Relaxed point defects in La2Pd (C2/m)

Each is one defect in a periodic cell, named by the atoms that it adds and removes. Nearby atoms may have rearranged, and its site needn't be the most stable one. Unless it was free, the lattice is the bulk crystal's, which may come from another functional.

One interstitial H atom (HLa8Pd4, net moment 2 μB), relaxed in r2SCAN with the lattice free:
13
Lattice="1.3025 2.0064 6.4704 -7.105 -2.0143 -0.0172 7.0988 -6.0201 0.021" pbc="T T T"
Pd 1.546 -4.029 0.331
Pd -5.608 -2.02 0.356
La -3.676 -4.04 1.444
La 3.468 -6.025 1.466
La -0.375 -6.041 1.721
La -0.38 -2.015 1.706
H -1.43 -0.011 2.492
La 1.836 -4.012 4.447
La 1.873 -0.017 4.463
La -1.948 -4.022 4.738
La -1.969 -0.019 4.763
Pd 7.084 -4.03 5.722
Pd -0.026 -2.013 5.824
